Relaxed structures from a DFT study of these cases:
- an O vacancy with added H and OH near the interface of amorphous SiO2 on amorphous InGaZnO4 (model 2)
- an O vacancy near the interface of amorphous SiO2 on amorphous InGaZnO4 (model 2)

They can include metastable forms and reference structures, such as a clean host or a free molecule. Learned potentials proposed many of the starting structures, and made any amorphous part.

A periodic cell (Ga20H2In20O150Si35Zn20), relaxed in r2SCAN:
247
Lattice="11 0 0 0 11 0 0 0 26.7144" pbc="T T T"
O 6.98 1.466 0.148
In 8.361 5.799 0.095
In 0 9.04 0.115
Zn 9.016 1.175 0.242
O 3.53 9.077 0.18
O 7.235 3.962 0.543
Zn 10.702 3.55 0.625
O 6.659 6.916 0.754
O 6.787 9.505 0.938
Zn 5.907 0.21 1.026
O 9.732 10.563 1
Ga 2.544 10.541 1.126
Zn 2.673 7.584 1.27
O 9.735 7.834 1.346
Zn 2.337 2.561 1.73
O 3.941 6.234 1.695
O 4.227 0.072 1.809
O 9.531 2.425 1.8
O 1.445 9.195 1.835
O 1.004 4.089 2.024
O 9.054 5.34 2.093
O 1.613 0.862 2.174
In 8.477 9.238 2.289
Zn 10.69 6.551 2.374
Zn 10.55 0.734 2.455
In 7.874 3.439 2.589
In 5.697 6.656 2.608
O 1.473 6.839 2.949
O 3.516 3.326 2.971
In 2.812 5.241 3.186
O 6.583 1.984 3.339
O 7.448 7.635 3.462
Ga 4.556 10.252 3.462
O 8.921 10.826 3.546
O 6.731 5.059 3.641
Ga 1.614 8.588 3.65
O 3.526 8.745 3.705
In 0.035 3.601 3.792
Ga 8.47 5.984 3.839
O 6.355 10.181 3.758
Zn 4.801 2.383 4.008
Zn 1.904 0.829 4.269
O 0.142 1.634 4.257
Ga 7.34 0.668 4.436
O 9.124 4.07 4.399
O 4.419 6.245 4.416
O 10.046 6.737 4.43
O 3.85 0.615 4.486
O 0.902 10.011 4.622
O 1.52 4.634 5.069
Zn 6.871 8.675 5.115
Zn 10.069 0.086 5.151
Ga 5.71 5.127 5.327
Ga 3.703 7.705 5.451
O 1.778 7.768 5.544
O 8.621 1.345 5.643
O 4.551 3.627 5.59
O 5.02 8.996 5.965
Ga 2.745 3.603 6.111
In 0.226 6.319 6.114
O 6.64 6.719 6.115
O 8.298 9.561 6.095
O 6.17 0.945 6.205
O 2.345 1.784 6.253
In 9.027 3.242 6.407
O 7.025 4.21 6.391
In 4.295 0.053 6.492
Ga 1.069 9.465 6.461
O 10.959 10.95 6.932
O 3.969 6.65 7.013
O 9.538 5.295 7.108
Zn 6.138 2.666 7.233
O 2.677 9.869 7.242
Zn 7.856 0.375 7.28
Ga 7.725 5.776 7.305
Ga 0.878 1.462 7.385
O 10.883 3 7.4
O 10.852 8.3 7.436
Zn 5.562 7.719 7.479
Ga 9.036 8.823 7.57
O 2.767 4.093 7.875
O 8.027 2.255 8.107
O 1.055 6.084 8.162
Ga 2.951 5.933 8.333
O 8.201 7.382 8.355
O 4.431 0.573 8.556
Zn 0.062 4.455 8.671
Zn 3.334 2.482 8.832
O 8.356 10.106 8.779
O 1.675 1.393 9.046
O 5.37 3.03 8.957
O 7.171 5.222 9.045
O 5.405 8.681 9.056
In 3.538 9.678 9.14
Ga 0.653 7.787 9.209
O 2.567 7.728 9.526
Ga 8.597 2.667 9.781
O 4.136 5.718 9.776
Ga 8.716 6.132 9.786
Ga 5.625 4.612 9.861
O 0.492 9.537 10.019
Zn 9.831 10.545 10.001
O 9.961 1.479 10.132
O 9.488 4.351 10.096
O 10.344 7.01 10.238
In 7.039 8.893 10.282
In 5.243 1.279 10.403
Ga 0.698 1.966 10.468
O 1.067 3.801 10.718
O 3.674 2.6 10.818
O 7.324 2.088 11.031
O 3.518 10.58 11.022
Ga 3.724 7.061 11.092
O 7.895 7.072 11.162
O 6.096 10.565 11.302
O 8.742 9.692 11.504
Ga 2.751 3.915 11.598
O 5.818 4.712 11.696
In 1.594 10.088 11.699
Zn 10.605 4.647 11.809
O 5.33 7.823 11.841
O 0.93 1.059 12.029
O 2.975 5.683 12.201
In 9.675 7.898 12.222
O 2.752 8.265 12.239
In 7.645 0.368 12.387
Zn 6.809 3.318 12.56
In 6.693 6.341 12.733
In 4.439 9.628 12.721
O 10.828 6.243 12.838
Zn 1.509 7.05 13.118
O 10.254 3.258 13.29
O 8.029 4.615 13.338
O 0.334 8.998 13.268
O 6.12 1.772 13.406
O 2.561 3.415 13.368
In 0.941 2.065 13.812
O 8.209 7.479 13.81
O 2.436 10.485 13.753
O 8.93 0.67 13.854
In 3.446 5.053 14.234
O 5.588 10.435 14.219
Si 9.19 4.002 14.322
O 5.275 6.17 14.375
Si 1.146 9.831 14.445
H 10.489 5.688 14.623
Si 5.605 0.971 14.73
O 0.148 0.028 14.942
O 2.169 6.496 15.06
Si 9.511 10.925 15.127
O 4.153 1.506 15.241
O 10.034 5.055 15.204
Si 8.211 8.015 15.336
O 8.994 9.419 15.311
O 8.444 3.049 15.394
O 4.057 8.178 15.635
O 1.62 2.429 15.66
Si 5.323 7.167 15.687
O 1.472 8.918 15.729
O 6.641 8.058 15.777
O 6.63 1.225 15.973
Si 2.532 7.751 16.047
Si 3.133 2.388 16.11
O 3.851 3.961 16.128
Si 8.04 1.884 16.433
O 9.179 0.739 16.473
O 8.941 7.128 16.453
O 5.147 6.143 16.93
Si 4.646 4.685 17.411
O 2.518 7.526 17.636
O 3.104 1.986 17.661
O 8.015 2.444 17.947
O 5.862 3.773 17.882
O 8.097 5.089 17.953
Si 8.786 6.549 17.951
O 0.718 0.85 18.485
Si 7.357 3.786 18.529
O 3.632 4.85 18.632
O 10.264 6.426 18.595
H 7.948 7.462 18.744
Si 2.007 1.828 18.828
Si 2.629 7.952 19.197
O 1.424 3.25 19.335
O 3.006 9.504 19.435
O 9.892 9.807 19.44
Si 10.861 0.117 19.667
O 3.76 7.088 19.946
O 1.243 7.558 19.896
O 2.919 1.123 19.973
Si 10.918 6.668 20.047
O 7.359 3.75 20.147
Si 3.873 5.494 20.11
O 9.931 1.216 20.439
Si 2.595 10.643 20.528
O 5.354 5.273 20.639
Si 1.356 4.048 20.744
O 0.226 5.214 20.707
O 1 10.569 20.693
O 9.919 7.584 20.937
Si 9.389 9.103 20.86
O 2.768 4.796 21.052
O 7.786 9.136 21.15
Si 6.511 4.426 21.358
Si 9.399 0.741 21.906
O 1.115 2.909 21.865
O 7.779 0.644 22.034
O 9.886 10.162 22.031
O 3.258 10.482 21.96
O 7.391 5.431 22.237
O 5.797 3.292 22.256
O 5.696 9.924 22.439
Si 7.281 10.107 22.375
O 10.034 1.726 23.008
Si 4.401 10.644 23.063
Si 0.508 2.362 23.247
O 4.827 1.153 23.419
O 9.643 5.058 23.438
O 8.703 7.443 23.423
Si 8.241 5.886 23.538
Si 5.268 2.679 23.634
O 7.881 9.824 23.863
O 1.379 1.259 24.07
O 3.922 3.417 24.212
O 0.538 3.575 24.295
O 0.945 6.092 24.313
O 3.848 9.954 24.404
Si 10.793 4.973 24.541
Si 8.86 8.671 24.465
O 6.438 2.854 24.754
O 3.237 7.378 24.843
O 7.521 5.605 24.927
O 10.327 9.104 24.89
Si 2.064 6.422 25.432
Si 4 8.701 25.402
O 5.59 8.391 25.463
Si 1.201 1.295 25.695
Si 3.449 3.562 25.749
O 8.157 8.16 25.866
O 2.739 4.997 25.954
O 10.227 4.973 26.082
O 10.777 1.867 26.213
O 2.374 2.393 26.29
O 1.529 10.834 26.291
Si 6.359 2.929 26.376
O 1.311 7.186 26.637
Si 6.716 8.276 26.586
O 4.756 3.205 26.685

A periodic cell (Ga20H2In20O150Si35Zn20, charge +2), relaxed in r2SCAN:
247
Lattice="11 0 0 0 11 0 0 0 26.7144" pbc="T T T"
In 8.33 5.756 0.038
In 0.018 9.068 0.129
Zn 9.008 1.208 0.226
O 6.975 1.466 0.163
O 3.551 9.085 0.2
O 7.225 3.952 0.546
Zn 10.713 3.569 0.607
O 6.671 6.901 0.752
Zn 5.881 0.17 0.94
O 6.799 9.491 0.935
Ga 2.569 10.555 1.133
O 9.732 10.614 1.058
Zn 2.677 7.606 1.273
O 9.772 7.926 1.413
Zn 2.336 2.572 1.703
O 3.935 6.242 1.686
O 4.243 0.094 1.821
O 9.544 2.448 1.806
O 1.463 9.222 1.849
O 1.014 4.101 2.018
O 9.066 5.374 2.063
O 1.628 0.871 2.223
Zn 10.7 6.565 2.348
In 8.446 9.255 2.322
Zn 10.544 0.769 2.475
In 7.876 3.453 2.579
In 5.701 6.655 2.591
O 1.484 6.866 2.928
O 3.478 3.307 3.004
In 2.806 5.247 3.169
O 6.601 2.022 3.397
O 7.449 7.643 3.462
Ga 4.589 10.256 3.462
O 6.745 5.071 3.623
O 8.97 10.874 3.557
Ga 1.62 8.608 3.659
O 3.539 8.761 3.707
In 0.043 3.618 3.781
Ga 8.484 5.999 3.814
O 6.4 10.192 3.76
Zn 4.798 2.383 4.002
O 0.123 1.631 4.24
Zn 1.923 0.871 4.311
O 9.13 4.068 4.383
O 4.421 6.237 4.402
O 10.066 6.731 4.413
O 3.878 0.604 4.513
Ga 7.329 0.695 4.47
O 0.886 10.03 4.638
O 1.525 4.661 5.05
Zn 6.902 8.659 5.129
Zn 10.063 0.01 5.182
Ga 5.725 5.131 5.305
Ga 3.718 7.701 5.435
O 1.791 7.786 5.53
O 4.571 3.622 5.598
O 8.666 1.312 5.681
O 5.051 8.989 5.949
O 8.386 9.545 6.039
Ga 2.752 3.632 6.083
In 0.23 6.331 6.113
O 6.639 6.724 6.101
O 6.22 0.943 6.21
O 2.288 1.825 6.171
In 9.036 3.271 6.397
O 7.041 4.216 6.367
In 4.361 0.005 6.505
Ga 1.098 9.465 6.473
O 10.977 10.969 6.923
O 3.969 6.654 7.003
O 9.539 5.315 7.088
Zn 6.126 2.696 7.209
O 2.701 9.885 7.244
Zn 7.882 0.397 7.329
Ga 7.733 5.793 7.289
Ga 0.873 1.501 7.367
O 10.87 3.025 7.403
O 10.875 8.312 7.432
Zn 5.562 7.707 7.486
Ga 9.053 8.822 7.567
O 2.779 4.089 7.856
O 7.99 2.287 8.1
O 1.065 6.083 8.152
Ga 2.955 5.941 8.332
O 8.193 7.393 8.337
O 4.442 0.606 8.55
Zn 0.075 4.465 8.7
Zn 3.373 2.491 8.812
O 8.367 10.115 8.751
O 5.361 3.057 8.935
O 1.71 1.43 9.006
O 7.171 5.226 9.02
O 5.415 8.739 9.014
Ga 0.664 7.802 9.212
In 3.532 9.692 9.159
O 2.57 7.737 9.525
Ga 8.598 2.665 9.788
O 4.131 5.726 9.775
Ga 8.709 6.131 9.781
Ga 5.632 4.643 9.864
O 9.987 1.487 10.047
O 0.496 9.555 10.009
Zn 9.817 10.55 10.021
O 9.484 4.35 10.096
O 10.325 7.034 10.197
In 7.013 8.881 10.297
In 5.254 1.271 10.433
Ga 0.714 1.965 10.443
O 1.076 3.803 10.689
O 3.695 2.626 10.779
O 7.328 2.063 11.022
O 3.508 10.595 11.029
Ga 3.71 7.061 11.113
O 7.886 7.072 11.146
O 6.078 10.551 11.3
O 8.722 9.698 11.486
Ga 2.753 3.93 11.589
O 5.841 4.712 11.684
In 1.582 10.084 11.709
Zn 10.607 4.616 11.819
O 5.327 7.833 11.822
O 0.915 1.066 12.007
O 2.978 5.68 12.21
In 9.67 7.919 12.211
O 2.745 8.265 12.256
In 7.584 0.323 12.456
Zn 6.846 3.322 12.552
In 6.702 6.347 12.737
O 10.854 6.266 12.715
In 4.42 9.623 12.752
Zn 1.5 7.049 13.187
O 2.613 3.379 13.34
O 8.061 4.62 13.309
O 0.34 8.997 13.273
O 6.088 1.803 13.38
O 10.345 3.334 13.369
O 2.431 10.511 13.744
In 0.987 2.034 13.816
O 8.233 7.493 13.783
O 8.936 0.62 13.856
In 3.47 5.029 14.242
O 5.641 10.468 14.181
Si 9.221 4.075 14.338
O 5.298 6.157 14.363
Si 1.153 9.835 14.453
Si 5.607 1.002 14.725
O 0.16 0.034 14.948
H 9.873 5.157 15.071
O 2.199 6.492 15.055
Si 9.52 10.899 15.148
O 4.147 1.488 15.247
Si 8.253 7.978 15.331
O 8.517 3.08 15.405
O 9.058 9.374 15.358
O 4.092 8.177 15.6
O 1.641 2.48 15.652
Si 5.356 7.16 15.678
O 6.68 8.044 15.745
O 1.507 8.913 15.716
O 6.649 1.287 15.939
Si 2.572 7.753 16.043
Si 3.148 2.392 16.127
O 3.879 3.955 16.129
Si 8.068 1.907 16.43
O 8.966 6.977 16.373
O 9.176 0.734 16.473
O 5.171 6.139 16.919
Si 4.665 4.688 17.418
O 2.567 7.54 17.627
O 3.108 1.984 17.67
O 8.039 2.455 17.943
O 5.87 3.765 17.892
Si 8.784 6.545 17.927
O 8.088 5.097 18.017
O 0.725 0.868 18.497
Si 7.359 3.773 18.553
O 3.64 4.87 18.625
O 10.255 6.437 18.576
O 7.878 7.689 18.629
Si 2.017 1.836 18.848
Si 2.642 7.969 19.193
O 1.441 3.264 19.341
H 7.297 7.526 19.376
O 3.008 9.521 19.438
O 9.898 9.833 19.436
Si 10.865 0.137 19.678
O 1.244 7.568 19.86
O 2.928 1.133 19.995
Si 10.919 6.682 20.026
O 3.769 7.106 19.951
Si 3.882 5.511 20.106
O 7.351 3.712 20.168
O 9.933 1.232 20.455
Si 2.594 10.649 20.54
O 5.377 5.295 20.611
Si 1.368 4.069 20.745
O 0.237 5.233 20.695
O 1 10.587 20.709
Si 9.38 9.109 20.832
O 9.922 7.593 20.923
O 2.785 4.81 21.055
O 7.776 9.127 21.16
Si 6.514 4.437 21.353
Si 9.402 0.741 21.914
O 1.12 2.937 21.877
O 9.87 10.155 22.028
O 3.25 10.469 21.977
O 7.782 0.645 22.06
O 7.415 5.466 22.192
O 5.785 3.343 22.282
Si 7.282 10.107 22.384
O 5.697 9.931 22.459
O 10.048 1.716 23.024
Si 4.398 10.654 23.066
Si 0.516 2.367 23.246
O 4.808 1.172 23.407
O 9.645 5.034 23.431
O 8.767 7.435 23.443
Si 8.257 5.888 23.506
Si 5.25 2.694 23.634
O 7.869 9.802 23.879
O 1.391 1.266 24.082
O 3.907 3.429 24.229
O 0.546 3.571 24.316
O 0.936 6.104 24.326
O 3.864 9.978 24.432
Si 10.796 4.97 24.531
Si 8.873 8.675 24.471
O 6.416 2.847 24.766
O 7.497 5.599 24.878
O 3.231 7.393 24.866
O 10.319 9.168 24.926
Si 2.054 6.435 25.442
Si 4.011 8.711 25.405
O 5.599 8.387 25.472
Si 1.198 1.306 25.696
Si 3.438 3.579 25.76
O 8.184 8.129 25.876
O 2.724 5.01 25.979
O 10.219 4.981 26.076
O 10.773 1.869 26.23
O 2.364 2.405 26.317
O 1.525 10.854 26.327
Si 6.337 2.922 26.38
Si 6.735 8.258 26.579
O 4.74 3.211 26.709
O 1.304 7.207 26.652

A periodic cell (Ga20H2In20O150Si35Zn20), relaxed in r2SCAN:
247
Lattice="11 0 0 0 11 0 0 0 26.7144" pbc="T T T"
In 8.361 5.801 0.099
In 10.996 9.038 0.11
Zn 9.011 1.174 0.244
O 6.975 1.468 0.155
O 3.527 9.073 0.181
O 7.229 3.966 0.548
Zn 10.7 3.548 0.627
O 6.657 6.917 0.752
O 6.787 9.506 0.934
Zn 5.906 0.21 1.036
O 9.731 10.56 0.996
Ga 2.54 10.538 1.126
Zn 2.67 7.581 1.272
O 9.729 7.83 1.339
Zn 2.332 2.557 1.737
O 3.939 6.231 1.692
O 4.222 0.071 1.811
O 9.527 2.423 1.799
O 1.441 9.192 1.834
O 1.001 4.086 2.026
O 9.055 5.338 2.093
O 1.609 0.857 2.175
In 8.476 9.238 2.286
Zn 10.688 6.554 2.374
Zn 10.548 0.733 2.455
In 7.873 3.439 2.591
In 5.694 6.656 2.606
O 1.471 6.837 2.948
O 3.513 3.323 2.975
In 2.811 5.24 3.186
O 6.581 1.983 3.339
O 7.448 7.635 3.455
Ga 4.555 10.251 3.463
O 8.922 10.829 3.541
O 6.73 5.058 3.636
Ga 1.617 8.586 3.65
O 3.53 8.741 3.701
In 0.036 3.603 3.797
Ga 8.468 5.985 3.838
O 6.356 10.183 3.752
Zn 4.799 2.379 4.01
Zn 1.904 0.832 4.273
O 0.141 1.635 4.257
Ga 7.341 0.669 4.434
O 9.124 4.073 4.4
O 4.414 6.241 4.415
O 10.045 6.738 4.427
O 3.85 0.612 4.491
O 0.904 10.012 4.62
O 1.521 4.637 5.072
Zn 6.873 8.675 5.108
Zn 10.067 0.083 5.151
Ga 5.709 5.123 5.32
Ga 3.707 7.702 5.453
O 1.784 7.769 5.541
O 8.623 1.348 5.64
O 4.552 3.625 5.59
O 5.024 8.996 5.959
Ga 2.747 3.606 6.114
In 0.23 6.322 6.111
O 6.637 6.714 6.094
O 8.306 9.562 6.077
O 6.173 0.945 6.208
O 2.343 1.789 6.248
In 9.029 3.245 6.409
O 7.025 4.206 6.387
In 4.301 0.05 6.497
Ga 1.073 9.471 6.456
O 10.963 10.956 6.931
O 3.979 6.654 7.02
O 9.536 5.304 7.11
Zn 6.142 2.666 7.24
O 2.68 9.865 7.244
Zn 7.862 0.379 7.276
Ga 7.718 5.777 7.292
Ga 0.879 1.47 7.385
O 10.888 3.011 7.398
O 10.853 8.301 7.416
Zn 5.576 7.724 7.477
Ga 9.034 8.817 7.555
O 2.785 4.092 7.878
O 8.032 2.257 8.108
O 1.069 6.085 8.155
Ga 2.966 5.931 8.342
O 8.155 7.396 8.329
O 4.431 0.58 8.56
Zn 0.057 4.468 8.672
Zn 3.342 2.48 8.836
O 8.368 10.11 8.761
O 1.682 1.393 9.042
O 5.386 3.029 8.972
O 7.171 5.22 9.036
O 5.408 8.699 9.046
In 3.536 9.683 9.147
Ga 0.664 7.794 9.188
O 2.573 7.724 9.538
Ga 8.609 2.671 9.781
O 4.143 5.715 9.793
Ga 8.703 6.138 9.765
Ga 5.635 4.613 9.877
O 0.516 9.542 10.011
Zn 9.853 10.548 9.971
O 9.972 1.482 10.119
O 9.492 4.358 10.093
O 10.297 7.064 10.151
In 7.048 8.908 10.261
In 5.256 1.287 10.408
Ga 0.709 1.958 10.468
O 1.076 3.79 10.726
O 3.681 2.599 10.823
O 3.519 10.574 11.031
O 7.351 2.1 11.051
Ga 3.712 7.061 11.112
O 7.889 7.084 11.146
O 6.106 10.573 11.299
O 8.756 9.706 11.473
Ga 2.755 3.911 11.607
O 5.863 4.708 11.71
In 1.597 10.071 11.713
Zn 10.604 4.627 11.818
O 5.326 7.824 11.845
O 0.925 1.044 12.027
O 2.992 5.672 12.217
In 9.69 7.913 12.169
O 2.749 8.258 12.274
In 7.665 0.37 12.379
Zn 6.865 3.333 12.597
O 10.842 6.277 12.697
In 6.707 6.361 12.728
In 4.445 9.627 12.723
Zn 1.484 7.037 13.169
O 10.265 3.211 13.286
O 0.337 8.999 13.297
O 6.161 1.777 13.425
O 2.588 3.402 13.378
O 8.081 4.652 13.383
In 0.978 2.043 13.811
O 8.216 7.543 13.789
O 2.433 10.512 13.763
O 8.892 0.531 13.911
In 3.467 5.052 14.235
O 5.594 10.433 14.221
Si 9.245 3.984 14.33
O 5.311 6.171 14.389
Si 1.158 9.835 14.463
Si 5.626 0.967 14.737
O 0.155 0.016 14.986
O 2.217 6.509 15.068
O 4.174 1.509 15.242
O 10.236 4.92 15.18
Si 9.526 10.869 15.197
Si 8.244 7.984 15.335
O 8.438 3.01 15.355
O 9.079 9.345 15.483
H 9.893 5.702 15.634
O 1.633 2.405 15.666
Si 5.359 7.156 15.708
O 4.109 8.185 15.662
O 1.518 8.925 15.741
O 6.695 8.026 15.833
O 6.634 1.208 15.998
Si 3.147 2.381 16.111
O 3.855 3.96 16.134
Si 2.578 7.76 16.055
Si 8.048 1.875 16.432
O 8.957 6.927 16.356
O 9.182 0.727 16.513
O 5.17 6.125 16.945
Si 4.643 4.675 17.422
O 2.55 7.525 17.643
O 3.118 1.985 17.666
O 8.036 2.473 17.934
O 5.847 3.75 17.903
Si 8.766 6.552 17.941
O 8.045 5.12 18.041
O 0.722 0.849 18.481
Si 7.336 3.77 18.557
O 3.626 4.859 18.637
O 10.244 6.447 18.577
H 7.952 7.583 18.596
Si 2.012 1.827 18.824
Si 2.637 7.954 19.202
O 1.425 3.248 19.329
O 3.013 9.505 19.443
O 9.891 9.809 19.433
Si 10.862 0.12 19.662
O 1.235 7.564 19.875
O 2.917 1.126 19.977
Si 10.913 6.674 20.032
O 3.752 7.088 19.972
Si 3.869 5.492 20.119
O 7.339 3.703 20.172
O 9.931 1.217 20.434
Si 2.593 10.645 20.531
O 5.353 5.263 20.639
Si 1.35 4.048 20.738
O 0.22 5.216 20.678
O 0.998 10.567 20.689
O 9.907 7.584 20.919
Si 9.384 9.108 20.852
O 2.76 4.794 21.056
O 7.782 9.139 21.139
Si 6.498 4.409 21.372
Si 9.396 0.742 21.901
O 1.099 2.914 21.861
O 7.776 0.643 22.027
O 9.883 10.162 22.024
O 3.252 10.487 21.966
O 7.388 5.415 22.239
O 5.772 3.288 22.27
O 5.691 9.926 22.434
Si 7.276 10.107 22.369
O 10.029 1.724 23.005
Si 4.397 10.64 23.068
Si 0.503 2.361 23.247
O 4.824 1.145 23.437
O 9.644 5.059 23.435
O 8.693 7.44 23.414
Si 8.238 5.881 23.538
Si 5.255 2.674 23.65
O 7.879 9.822 23.854
O 1.374 1.258 24.069
O 3.908 3.411 24.223
O 0.534 3.574 24.295
O 0.944 6.089 24.313
O 3.84 9.941 24.401
Si 10.791 4.971 24.542
Si 8.856 8.667 24.459
O 6.429 2.856 24.763
O 3.239 7.367 24.848
O 7.524 5.601 24.929
O 10.325 9.096 24.882
Si 2.061 6.417 25.436
Si 3.998 8.694 25.405
O 5.589 8.39 25.461
Si 1.195 1.292 25.695
Si 3.439 3.558 25.761
O 8.154 8.16 25.859
O 2.729 4.992 25.964
O 10.224 4.971 26.082
O 10.771 1.865 26.21
O 2.367 2.387 26.296
O 1.525 10.831 26.289
Si 6.353 2.93 26.386
O 1.307 7.186 26.637
Si 6.715 8.276 26.584
O 4.748 3.203 26.695

A periodic cell (Ga20H2In20O150Si35Zn20), relaxed in r2SCAN:
247
Lattice="11 0 0 0 11 0 0 0 26.7144" pbc="T T T"
O 6.979 1.481 0.149
In 8.355 5.816 0.105
In 10.997 9.04 0.115
Zn 9.015 1.182 0.236
O 3.524 9.085 0.182
Zn 10.696 3.563 0.62
O 7.224 3.977 0.553
O 6.645 6.927 0.759
Zn 5.911 0.234 1.044
O 6.777 9.519 0.95
O 9.729 10.567 0.99
Ga 2.538 10.552 1.115
Zn 2.677 7.59 1.276
O 9.731 7.836 1.348
Zn 2.333 2.567 1.72
O 3.938 6.233 1.693
O 4.222 0.08 1.806
O 9.53 2.431 1.795
O 1.442 9.205 1.831
O 1.001 4.094 2.019
O 9.053 5.342 2.095
O 1.608 0.869 2.164
In 8.474 9.24 2.288
Zn 10.547 0.737 2.448
Zn 10.688 6.554 2.378
In 7.872 3.438 2.589
In 5.691 6.653 2.613
O 1.472 6.843 2.944
O 3.513 3.324 2.965
In 2.808 5.24 3.183
O 6.58 1.975 3.328
O 7.447 7.632 3.46
Ga 4.556 10.248 3.452
O 8.922 10.828 3.539
O 6.73 5.054 3.639
Ga 1.618 8.59 3.645
O 3.531 8.738 3.696
In 0.035 3.599 3.787
Ga 8.467 5.983 3.841
O 6.355 10.178 3.754
Zn 4.797 2.376 3.998
Zn 1.906 0.831 4.263
O 0.141 1.632 4.25
Ga 7.338 0.666 4.434
O 9.124 4.068 4.397
O 4.416 6.237 4.416
O 10.046 6.734 4.43
O 3.852 0.607 4.482
O 0.906 10.011 4.618
Zn 10.072 0.081 5.145
O 1.522 4.631 5.064
Zn 6.872 8.672 5.109
Ga 5.71 5.117 5.323
Ga 3.705 7.698 5.45
O 1.783 7.765 5.536
O 8.624 1.341 5.636
O 4.552 3.618 5.581
O 5.025 8.986 5.96
Ga 2.748 3.596 6.105
In 0.233 6.316 6.108
O 6.643 6.706 6.105
O 8.307 9.55 6.082
O 6.176 0.934 6.199
O 2.346 1.778 6.237
In 9.032 3.237 6.404
O 7.026 4.198 6.388
In 4.301 0.041 6.487
Ga 1.073 9.462 6.455
O 10.963 10.946 6.928
O 3.974 6.645 7.014
O 9.54 5.293 7.11
Zn 6.147 2.651 7.232
O 2.683 9.853 7.238
Zn 7.869 0.366 7.273
Ga 7.723 5.765 7.301
Ga 0.885 1.459 7.376
O 10.893 3 7.386
O 10.857 8.291 7.422
Zn 5.572 7.71 7.474
Ga 9.039 8.805 7.557
O 2.781 4.079 7.87
O 8.037 2.246 8.1
O 1.071 6.076 8.149
Ga 2.964 5.916 8.334
O 8.179 7.378 8.348
O 4.443 0.548 8.551
Zn 0.064 4.455 8.659
Zn 3.351 2.472 8.833
O 8.375 10.097 8.763
O 1.692 1.385 9.03
O 5.38 3.006 8.957
O 7.182 5.199 9.042
O 5.418 8.667 9.053
In 3.546 9.655 9.136
Ga 0.671 7.779 9.195
O 2.581 7.709 9.543
Ga 8.613 2.65 9.774
O 4.14 5.696 9.78
Ga 8.728 6.11 9.773
Ga 5.63 4.593 9.856
O 0.533 9.528 10.007
Zn 9.867 10.528 9.971
O 9.98 1.465 10.106
O 9.511 4.332 10.088
O 10.333 7.021 10.182
In 7.07 8.864 10.257
In 5.248 1.233 10.405
Ga 0.716 1.953 10.453
O 1.105 3.779 10.719
O 3.689 2.567 10.821
O 7.345 2.042 11.021
O 3.546 10.559 11.021
Ga 3.732 7.04 11.109
O 7.913 7.049 11.153
O 6.123 10.521 11.304
O 8.782 9.668 11.468
Ga 2.785 3.895 11.607
O 5.808 4.686 11.692
In 1.62 10.063 11.706
Zn 10.648 4.621 11.806
O 5.351 7.78 11.845
O 0.915 1.028 12.005
O 3.001 5.661 12.218
In 9.71 7.876 12.198
O 2.784 8.258 12.279
In 7.689 0.33 12.366
Zn 6.767 3.264 12.536
In 6.732 6.305 12.723
In 4.489 9.598 12.709
O 10.872 6.239 12.752
Zn 1.519 7.031 13.175
O 10.328 3.221 13.301
O 8.027 4.529 13.275
O 0.369 8.974 13.294
O 6.125 1.707 13.388
O 2.631 3.382 13.381
O 2.412 10.565 13.74
In 1.027 1.996 13.799
O 8.256 7.467 13.798
O 8.85 0.432 13.95
In 3.517 5.037 14.231
Si 9.214 3.975 14.262
O 5.579 10.388 14.257
O 5.377 6.113 14.406
Si 1.175 9.832 14.456
Si 5.618 0.932 14.734
H 9.866 5.087 14.908
O 0.145 10.979 14.999
O 2.282 6.506 15.065
Si 9.521 10.778 15.224
O 4.171 1.478 15.259
O 8.537 2.993 15.373
Si 8.371 7.831 15.372
O 9.158 9.233 15.513
O 4.212 8.157 15.645
O 1.635 2.402 15.663
Si 5.444 7.101 15.727
O 1.617 8.933 15.712
O 6.827 7.879 15.901
O 6.643 1.237 15.966
Si 2.67 7.765 16.035
Si 3.15 2.368 16.114
O 3.868 3.935 16.142
O 9.162 6.764 16.282
Si 8.075 1.848 16.421
O 9.156 0.651 16.527
O 5.161 6.097 16.961
O 10.615 4.73 17.123
Si 4.652 4.649 17.433
Si 9.478 5.804 17.539
O 2.617 7.556 17.626
O 3.1 1.987 17.675
H 0.064 4.219 17.805
O 8.05 2.441 17.928
O 5.868 3.74 17.91
O 8.1 5.093 18.012
O 0.7 0.873 18.503
Si 7.367 3.759 18.54
O 3.629 4.836 18.646
Si 1.995 1.844 18.833
O 10.003 6.716 18.753
Si 2.658 7.977 19.188
O 1.382 3.282 19.304
O 3.015 9.532 19.452
O 9.885 9.838 19.499
Si 10.85 0.149 19.698
O 1.245 7.573 19.82
O 2.895 1.164 19.998
O 3.762 7.099 19.963
Si 3.866 5.503 20.115
Si 10.885 6.771 20.091
O 7.355 3.721 20.159
O 9.925 1.264 20.457
Si 2.592 10.67 20.542
O 0.186 5.254 20.616
Si 1.32 4.093 20.723
O 5.339 5.256 20.652
O 0.999 10.596 20.712
Si 9.425 9.161 20.943
O 2.73 4.829 21.042
O 10.051 7.691 21.123
O 7.819 9.158 21.203
Si 6.506 4.412 21.362
O 1.063 2.964 21.847
Si 9.373 0.812 21.927
O 3.268 10.512 21.966
O 7.756 0.679 22.051
O 9.894 10.254 22.09
O 7.384 5.416 22.245
O 5.792 3.278 22.258
Si 7.284 10.135 22.408
O 5.701 9.933 22.459
O 9.989 1.82 23.018
Si 4.404 10.654 23.078
Si 0.483 2.415 23.245
O 9.646 5.107 23.439
O 8.631 7.466 23.436
O 4.83 1.156 23.454
Si 8.22 5.896 23.547
Si 5.269 2.686 23.645
O 7.885 9.865 23.899
O 1.347 1.291 24.047
O 3.922 3.432 24.209
O 0.545 3.619 24.297
O 0.946 6.126 24.314
O 3.832 9.956 24.405
Si 10.791 5.013 24.547
Si 8.841 8.681 24.482
O 6.44 2.873 24.759
O 3.248 7.381 24.848
O 7.516 5.597 24.94
O 10.323 9.077 24.89
Si 2.068 6.435 25.436
Si 3.998 8.71 25.407
O 5.59 8.412 25.466
Si 1.19 1.309 25.678
Si 3.444 3.572 25.746
O 8.149 8.172 25.887
O 2.733 5.005 25.953
O 10.224 5 26.086
O 10.768 1.884 26.2
O 2.367 2.401 26.276
O 1.524 10.849 26.274
Si 6.356 2.943 26.382
O 1.316 7.197 26.641
Si 6.705 8.291 26.599
O 4.749 3.212 26.684
